Relaxed structures: P213 OsSi(100) on P42/mnm SnO2(100)

2 cells of OsSi(100) on 3 of SnO2(100), with [010] along [010]; the film is strained by +1.3% and +0.2% in the plane and −0.8% along its normal. The learned potential PET-MAD placed the film on the substrate, for up to three pairs of terminations. DFT then relaxed up to 6 Å on each side of the interface, with the rest of the substrate held and the rest of the film rigid, and the same atoms of each slab alone.

The interface (48 O, 40 Os, 40 Si and 24 Sn atoms), relaxed in r2SCAN+rVV10:
152
Lattice="0 4.7519 0 -9.6145 0 0 0 0 56" pbc="T T F"
O -6.41 1.725 7.101
O -3.206 1.725 7.101
O -0.001 1.725 7.101
Sn -8.013 2.321 8.135
Sn -4.808 2.321 8.135
Sn -1.603 2.321 8.135
O -6.41 3.425 8.994
O -3.205 3.425 8.994
O 0 3.425 8.994
O -8.013 0.973 9.652
O -4.809 0.973 9.652
O -1.604 0.973 9.652
Sn -6.411 0.005 10.537
Sn -3.206 0.005 10.537
Sn -0.001 0.005 10.537
O -8.013 3.822 11.445
O -4.809 3.822 11.445
O -1.604 3.822 11.445
O -6.41 1.451 11.996
O -3.205 1.451 11.996
O 0 1.451 11.996
Sn -8.012 2.376 12.909
Sn -4.807 2.376 12.909
Sn -1.602 2.376 12.909
O -6.41 3.3 13.832
O -3.205 3.3 13.832
O 0 3.3 13.832
O -8.012 0.923 14.361
O -4.807 0.923 14.361
O -1.602 0.923 14.361
Sn -6.41 0 15.285
Sn -3.205 0 15.285
Sn 0 0 15.285
O -8.012 3.828 16.208
O -4.807 3.828 16.208
O -1.602 3.828 16.208
O -6.41 1.452 16.737
O -3.205 1.452 16.737
O 0 1.452 16.737
Sn -8.012 2.376 17.661
Sn -4.807 2.376 17.661
Sn -1.602 2.376 17.661
O -6.41 3.3 18.584
O -3.205 3.3 18.584
O 0 3.3 18.584
O -8.012 0.923 19.113
O -4.807 0.923 19.113
O -1.602 0.923 19.113
Sn -6.41 0 20.037
Sn -3.205 0 20.037
Sn 0 0 20.037
O -4.802 3.845 20.974
O -1.596 3.848 20.998
O -8.026 3.856 20.968
O -6.405 1.504 21.406
O -0.015 1.51 21.448
O -3.202 1.456 21.491
Sn -4.82 2.349 22.389
Sn -8.013 2.387 22.373
Sn -1.6 2.369 22.438
O -6.418 3.271 23.298
O -3.222 3.24 23.363
O -9.605 3.19 23.515
O -7.971 0.764 23.586
O -1.596 0.766 23.758
O -4.889 0.867 23.825
Sn -9.549 0.17 24.724
Sn -6.442 4.689 24.767
Sn -3.327 4.685 24.784
O -4.923 3.559 25.718
O -7.421 2.476 25.817
O -2.012 2.496 26.004
Os -8.033 0.797 26.941
Os -3.005 0.966 27.143
Si -7.198 3.361 27.173
Si -2.186 3.521 27.264
Si -5.469 0.912 27.748
Os -4.602 3.435 27.897
Si -0.708 0.817 27.986
Os -9.408 3.313 28.249
Os -6.879 2.187 29.215
Si -7.9 0.001 29.4
Si -3.189 0.042 29.421
Os -2.171 2.335 29.393
Si -4.691 2.423 30.177
Si -9.597 2.435 30.394
Os -5.71 4.58 30.409
Os -0.967 4.69 30.49
Os -8.113 1.024 31.586
Os -3.379 1.041 31.623
Si -7.123 3.224 31.756
Si -2.363 3.252 31.774
Si -5.537 0.855 32.622
Si -0.73 0.855 32.622
Os -9.333 3.417 32.798
Os -4.526 3.417 32.798
Os -6.929 2.24 33.953
Os -2.122 2.24 33.953
Si -7.94 0.048 34.134
Si -3.133 0.048 34.134
Si -9.545 2.419 34.971
Si -4.738 2.419 34.971
Os -5.751 4.611 35.15
Os -0.944 4.611 35.15
Os -8.153 1.041 36.309
Os -3.346 1.041 36.309
Si -7.144 3.233 36.482
Si -2.337 3.233 36.482
Si -5.537 0.855 37.328
Si -0.73 0.855 37.328
Os -9.333 3.417 37.504
Os -4.526 3.417 37.504
Os -6.929 2.24 38.658
Os -2.122 2.24 38.658
Si -7.94 0.048 38.839
Si -3.133 0.048 38.839
Si -9.545 2.419 39.676
Si -4.738 2.419 39.676
Os -5.751 4.611 39.856
Os -0.944 4.611 39.856
Os -8.153 1.041 41.015
Os -3.346 1.041 41.015
Si -7.144 3.233 41.188
Si -2.337 3.233 41.188
Si -5.537 0.855 42.034
Si -0.73 0.855 42.034
Os -9.333 3.417 42.209
Os -4.526 3.417 42.209
Os -6.929 2.24 43.364
Os -2.122 2.24 43.364
Si -7.94 0.048 43.545
Si -3.133 0.048 43.545
Si -9.545 2.419 44.382
Si -4.738 2.419 44.382
Os -5.752 4.633 44.545
Os -0.945 4.633 44.545
Os -8.144 1.02 45.711
Os -3.337 1.02 45.711
Si -7.119 3.216 45.883
Si -2.311 3.216 45.883
Si -5.56 0.905 46.727
Si -0.753 0.905 46.727
Os -9.343 3.354 46.774
Os -4.535 3.354 46.774
Os -7.052 2.322 48.086
Os -2.244 2.322 48.086
Si -7.964 0.05 48.345
Si -3.157 0.05 48.345
Os -5.541 4.715 48.926
Os -0.733 4.715 48.926
Si -9.487 2.277 48.961
Si -4.68 2.277 48.961

The strained slab of P213 OsSi(100) alone (40 Os and 40 Si atoms), relaxed in r2SCAN+rVV10:
80
Lattice="0 4.7519 0 -9.6145 0 0 0 0 35.84" pbc="T T F"
Os -7.971 0.932 7.046
Os -3.164 0.932 7.046
Si -7.157 3.341 6.986
Si -2.35 3.341 6.986
Si -5.589 0.946 7.573
Si -0.782 0.946 7.573
Os -9.488 3.413 7.915
Os -4.68 3.413 7.915
Si -7.971 0.034 9.247
Si -3.164 0.035 9.247
Os -6.957 2.328 9.213
Os -2.15 2.328 9.213
Si -9.538 2.48 10.11
Si -4.731 2.48 10.11
Os -5.777 4.667 10.293
Os -0.97 4.667 10.293
Os -8.183 1.057 11.453
Os -3.376 1.057 11.453
Si -7.174 3.277 11.61
Si -2.366 3.277 11.61
Si -5.567 0.883 12.459
Si -0.759 0.883 12.459
Os -9.363 3.445 12.634
Os -4.556 3.445 12.634
Os -6.959 2.268 13.789
Os -2.152 2.268 13.789
Si -7.97 0.076 13.97
Si -3.163 0.076 13.97
Si -9.575 2.447 14.807
Si -4.768 2.447 14.807
Os -5.781 4.639 14.987
Os -0.973 4.639 14.987
Os -8.183 1.069 16.146
Os -3.376 1.069 16.146
Si -7.174 3.261 16.319
Si -2.367 3.261 16.319
Si -5.567 0.883 17.165
Si -0.759 0.883 17.165
Os -9.363 3.445 17.34
Os -4.556 3.445 17.34
Os -6.959 2.268 18.495
Os -2.152 2.268 18.495
Si -7.97 0.076 18.676
Si -3.163 0.076 18.676
Si -9.575 2.447 19.513
Si -4.768 2.447 19.513
Os -5.781 4.639 19.693
Os -0.973 4.639 19.693
Os -8.183 1.069 20.852
Os -3.376 1.069 20.852
Si -7.174 3.261 21.024
Si -2.367 3.261 21.024
Si -5.567 0.883 21.87
Si -0.759 0.883 21.87
Os -9.363 3.445 22.046
Os -4.556 3.445 22.046
Os -6.959 2.268 23.201
Os -2.152 2.268 23.201
Si -7.97 0.076 23.382
Si -3.163 0.076 23.382
Si -9.575 2.447 24.219
Si -4.768 2.447 24.219
Os -5.782 4.661 24.382
Os -0.975 4.661 24.382
Os -8.174 1.048 25.548
Os -3.367 1.048 25.548
Si -7.148 3.244 25.72
Si -2.341 3.244 25.72
Si -5.59 0.932 26.564
Si -0.783 0.932 26.564
Os -9.373 3.382 26.611
Os -4.565 3.382 26.611
Os -7.082 2.349 27.922
Os -2.274 2.349 27.922
Si -7.994 0.077 28.181
Si -3.187 0.077 28.181
Si -9.517 2.305 28.797
Si -4.71 2.305 28.797
Os -5.57 4.743 28.763
Os -0.763 4.743 28.763
